Relaxed structures: I41md NbP(103) on Fd-3m LiGa(111)

5 cells of NbP(103) on 8 of LiGa(111), with [3-5-1] along [2-31]; the film is strained by +4.2% and −0.8% in the plane and −1.2% along its normal. The learned potential PET-MAD placed the film on the substrate, for up to three pairs of terminations. DFT then relaxed up to 6 Å on each side of the interface, with the rest of the substrate held and the rest of the film rigid, and the same atoms of each slab alone.

The interface (64 Ga, 64 Li, 50 Nb and 50 P atoms), relaxed in r2SCAN+rVV10:
228
Lattice="-2.1705 11.2783 0 -10.8525 -3.7594 0 0 0 40.32" pbc="T T F"
Li -8.685 0.001 7.372
Li -4.344 0.001 7.372
Li -0.003 0.001 7.372
Li -10.855 3.76 7.372
Li -6.514 3.76 7.372
Li -2.174 3.76 7.372
Li -8.685 7.52 7.372
Li -4.344 7.52 7.372
Ga -8.683 -2.509 8.415
Ga -10.854 1.251 8.415
Ga -6.513 1.251 8.415
Ga -2.172 1.25 8.415
Ga -8.683 5.01 8.415
Ga -4.342 5.01 8.415
Ga -6.513 8.769 8.415
Ga -2.172 8.769 8.415
Ga -10.852 -1.256 9.128
Ga -6.511 -1.256 9.128
Ga -8.682 2.504 9.128
Ga -4.341 2.504 9.128
Ga -10.852 6.263 9.128
Ga -6.511 6.263 9.128
Ga -2.17 6.263 9.128
Ga -4.341 10.023 9.128
Li -8.685 -0.002 10.106
Li -4.344 -0.002 10.106
Li -0.003 -0.002 10.106
Li -10.855 3.758 10.106
Li -6.514 3.758 10.106
Li -2.173 3.758 10.106
Li -8.685 7.517 10.106
Li -4.344 7.517 10.106
Li -8.687 -2.509 11.059
Li -10.857 1.25 11.059
Li -6.516 1.25 11.059
Li -2.175 1.25 11.059
Li -8.687 5.01 11.059
Li -4.346 5.01 11.059
Li -6.516 8.769 11.059
Li -2.175 8.769 11.059
Ga -10.853 -1.256 11.937
Ga -6.512 -1.256 11.937
Ga -8.683 2.504 11.937
Ga -4.342 2.504 11.937
Ga -10.853 6.263 11.937
Ga -6.512 6.263 11.937
Ga -2.171 6.263 11.937
Ga -4.342 10.023 11.937
Ga -8.682 0 12.824
Ga -4.341 0 12.824
Ga 0 0 12.824
Ga -10.852 3.759 12.824
Ga -6.511 3.759 12.824
Ga -2.171 3.759 12.824
Ga -8.682 7.519 12.824
Ga -4.341 7.519 12.824
Li -8.682 -2.506 13.71
Li -10.852 1.253 13.71
Li -6.511 1.253 13.71
Li -2.171 1.253 13.71
Li -8.682 5.013 13.71
Li -4.341 5.013 13.71
Li -6.511 8.772 13.71
Li -2.171 8.772 13.71
Li -10.852 -1.253 14.596
Li -6.511 -1.253 14.596
Li -8.682 2.506 14.596
Li -4.341 2.506 14.596
Li -10.852 6.266 14.596
Li -6.511 6.266 14.596
Li -2.171 6.266 14.596
Li -4.341 10.025 14.596
Ga -8.682 0 15.482
Ga -4.341 0 15.482
Ga 0 0 15.482
Ga -10.852 3.759 15.482
Ga -6.511 3.759 15.482
Ga -2.171 3.759 15.482
Ga -8.682 7.519 15.482
Ga -4.341 7.519 15.482
Ga -10.838 1.216 16.328
Ga -2.131 1.257 16.329
Ga -8.67 5.008 16.319
Ga -4.268 4.969 16.275
Ga -6.503 8.762 16.319
Ga -6.595 1.286 16.396
Ga -2.242 8.826 16.397
Ga -8.619 -2.544 16.492
Li -6.434 6.221 16.982
Li -10.825 -1.27 17.288
Li -4.337 2.176 17.439
Li -8.945 2.624 17.406
Li -1.884 6.423 17.442
Li -4.58 10.19 17.407
Li -6.248 -1.111 17.489
Li -10.848 5.966 17.488
Li -8.669 7.507 18.105
Li -2.14 3.735 18.183
Li -10.815 -3.728 18.319
Li -8.69 -0.058 18.326
Li -6.483 3.699 18.266
Li -4.276 7.519 18.271
Ga -4.255 4.957 18.766
Ga -8.692 4.968 18.917
Ga -6.483 8.791 18.918
Ga -6.5 1.193 19.027
Ga -2.194 1.237 18.971
Ga -10.854 1.271 18.969
Ga -2.115 8.789 19.032
Ga -8.605 -2.559 19.333
Ga -6.331 6.154 19.421
Ga -11.12 -1.105 20.002
Ga -4.11 2.694 20.018
Ga -2.221 5.954 20.02
Li -4.341 0.141 20.055
Ga -8.713 2.432 20.076
Li -10.98 3.675 20.055
Ga -4.301 10.076 20.077
Ga -6.334 -1.44 20.236
Ga -10.609 6.194 20.236
Li -8.074 7.155 20.649
Li -7.273 4.478 20.978
Li -5.355 7.804 20.98
Li -8.529 -0.54 21.14
Li -12.496 7.637 21.135
Li -4.553 5.123 21.304
Li -6.342 2.064 21.386
Li -2.8 8.2 21.385
P -1.417 3.312 22.113
P -3.232 0.249 22.22
P -10.526 2.655 22.22
P -8.862 5.629 22.34
P -7.149 8.6 22.34
P -9.549 -2.021 22.828
Nb -3.78 2.631 22.817
Nb -2.01 5.698 22.819
Nb -5.589 -0.343 22.914
P -7.781 0.931 22.868
P -5.961 3.919 22.86
Nb -11.192 4.992 22.914
P -4.216 6.943 22.86
Nb -9.519 7.988 22.89
P -2.538 10.012 22.868
Nb -8.402 3.344 23.421
Nb -6.654 6.334 23.423
Nb -4.939 9.344 23.421
Nb -10.194 0.37 23.458
Nb -1.089 1.103 23.459
P -3.237 4.361 24.643
P -6.766 -1.637 24.721
P -5.004 1.362 24.686
P -10.659 6.656 24.721
P -1.523 7.392 24.686
Nb -9.173 -2.237 25.318
P -11.349 -0.98 25.288
P -2.239 -0.246 25.29
Nb -7.42 0.763 25.332
P -9.601 2.041 25.29
Nb -5.659 3.762 25.313
P -7.857 5.034 25.285
Nb -3.929 6.759 25.313
P -6.13 8.026 25.285
Nb -2.213 9.784 25.332
Nb -4.649 -0.85 25.918
Nb -2.905 2.16 25.919
Nb -10.283 4.43 25.918
Nb -1.165 5.174 25.919
Nb -8.554 7.431 25.915
P -10.373 -3.547 27.169
P -8.638 -0.542 27.169
P -6.893 2.468 27.166
P -5.156 5.47 27.164
P -3.425 8.475 27.166
Nb -11.034 -1.162 27.792
Nb -1.918 -0.41 27.792
P -4.111 0.855 27.766
Nb -9.297 1.845 27.792
P -11.491 3.11 27.766
P -2.375 3.862 27.766
Nb -7.561 4.853 27.792
P -9.755 6.118 27.766
Nb -5.825 7.861 27.792
P -8.018 9.126 27.766
Nb -8.262 -2.761 28.394
Nb -6.526 0.247 28.394
Nb -4.79 3.254 28.394
Nb -12.169 5.51 28.394
Nb -3.053 6.262 28.394
P -10.488 0.527 29.643
P -1.372 1.279 29.643
P -8.752 3.534 29.643
P -7.015 6.542 29.643
P -5.279 9.549 29.643
P -7.741 -1.06 30.203
P -6.005 1.947 30.203
P -4.268 4.955 30.203
P -11.648 7.211 30.203
P -2.532 7.962 30.203
Nb -3.788 0.669 30.296
Nb -11.168 2.925 30.296
Nb -2.052 3.677 30.296
Nb -9.432 5.932 30.296
Nb -7.695 8.94 30.296
Nb -10.145 -1.673 30.94
Nb -8.409 1.334 30.94
Nb -6.673 4.342 30.94
Nb -4.936 7.35 30.94
Nb -3.2 10.357 30.94
P -5.081 -0.589 32.236
P -3.344 2.419 32.236
P -10.724 4.675 32.236
P -1.608 5.426 32.236
P -8.988 7.682 32.236
Nb -7.408 -1.25 32.556
Nb -5.672 1.758 32.556
Nb -3.935 4.765 32.556
Nb -11.315 7.021 32.556
Nb -2.199 7.773 32.556
Nb -2.831 0.119 32.94
Nb -10.21 2.374 32.94
Nb -1.094 3.126 32.94
Nb -8.474 5.382 32.94
Nb -6.738 8.389 32.94
P -9.482 -0.051 32.986
P -0.366 0.701 32.986
P -7.746 2.956 32.986
P -6.01 5.964 32.986
P -4.273 8.972 32.986

The strained slab of I41md NbP(103) alone (50 Nb and 50 P atoms), relaxed in r2SCAN+rVV10:
100
Lattice="-2.1705 11.2783 0 -10.8525 -3.7594 0 0 0 24" pbc="T T F"
P -3.237 0.348 6.625
P -10.616 2.604 6.625
P -1.5 3.356 6.625
P -8.88 5.611 6.625
P -7.143 8.619 6.625
P -9.433 -2.09 7.156
P -7.696 0.918 7.156
P -5.96 3.925 7.156
P -4.223 6.933 7.156
P -2.487 9.94 7.156
Nb -5.516 -0.341 7.327
Nb -3.779 2.666 7.327
Nb -11.159 4.922 7.327
Nb -2.043 5.674 7.327
Nb -9.423 7.93 7.327
Nb -10.119 0.312 7.748
Nb -1.003 1.064 7.748
Nb -8.383 3.319 7.748
Nb -6.647 6.327 7.748
Nb -4.91 9.334 7.748
P -6.746 -1.636 9.1
P -5.01 1.372 9.1
P -3.273 4.379 9.1
P -10.653 6.635 9.1
P -1.537 7.387 9.1
P -11.336 -0.991 9.615
P -2.22 -0.239 9.615
P -9.6 2.017 9.615
P -7.864 5.024 9.615
P -6.127 8.032 9.615
Nb -9.162 -2.245 9.672
Nb -7.426 0.762 9.672
Nb -5.69 3.77 9.672
Nb -3.953 6.777 9.672
Nb -2.217 9.785 9.672
Nb -4.635 -0.85 10.264
Nb -2.898 2.158 10.264
Nb -10.278 4.413 10.264
Nb -1.162 5.165 10.264
Nb -8.542 7.421 10.264
P -10.376 -3.55 11.517
P -8.639 -0.542 11.517
P -6.903 2.465 11.517
P -5.167 5.473 11.517
P -3.43 8.48 11.517
Nb -11.032 -1.166 12.135
Nb -1.916 -0.414 12.135
P -4.11 0.851 12.109
Nb -9.296 1.841 12.135
P -11.489 3.106 12.109
P -2.373 3.858 12.109
Nb -7.559 4.849 12.135
P -9.753 6.114 12.109
Nb -5.823 7.856 12.135
P -8.017 9.122 12.109
Nb -8.261 -2.765 12.737
Nb -6.524 0.243 12.737
Nb -4.788 3.25 12.737
Nb -12.168 5.506 12.737
Nb -3.051 6.258 12.737
P -10.486 0.523 13.986
P -1.37 1.274 13.986
P -8.75 3.53 13.986
P -7.014 6.538 13.986
P -5.277 9.545 13.986
P -7.739 -1.064 14.546
P -6.003 1.943 14.546
P -4.266 4.951 14.546
P -11.646 7.206 14.546
P -2.53 7.958 14.546
Nb -3.787 0.665 14.639
Nb -11.166 2.921 14.639
Nb -2.05 3.673 14.639
Nb -9.43 5.928 14.639
Nb -7.693 8.936 14.639
Nb -10.144 -1.677 15.283
Nb -8.407 1.33 15.283
Nb -6.671 4.338 15.283
Nb -4.934 7.346 15.283
Nb -3.198 10.353 15.283
P -5.079 -0.593 16.579
P -3.343 2.415 16.579
P -10.722 4.671 16.579
P -1.606 5.422 16.579
P -8.986 7.678 16.579
Nb -7.406 -1.254 16.899
Nb -5.67 1.754 16.899
Nb -3.933 4.761 16.899
Nb -11.313 7.017 16.899
Nb -2.197 7.769 16.899
P -9.481 -0.055 17.329
Nb -2.829 0.115 17.283
P -0.365 0.697 17.329
Nb -10.209 2.37 17.283
P -7.744 2.952 17.329
Nb -1.093 3.122 17.283
Nb -8.472 5.378 17.283
P -6.008 5.96 17.329
Nb -6.736 8.386 17.283
P -4.271 8.967 17.329
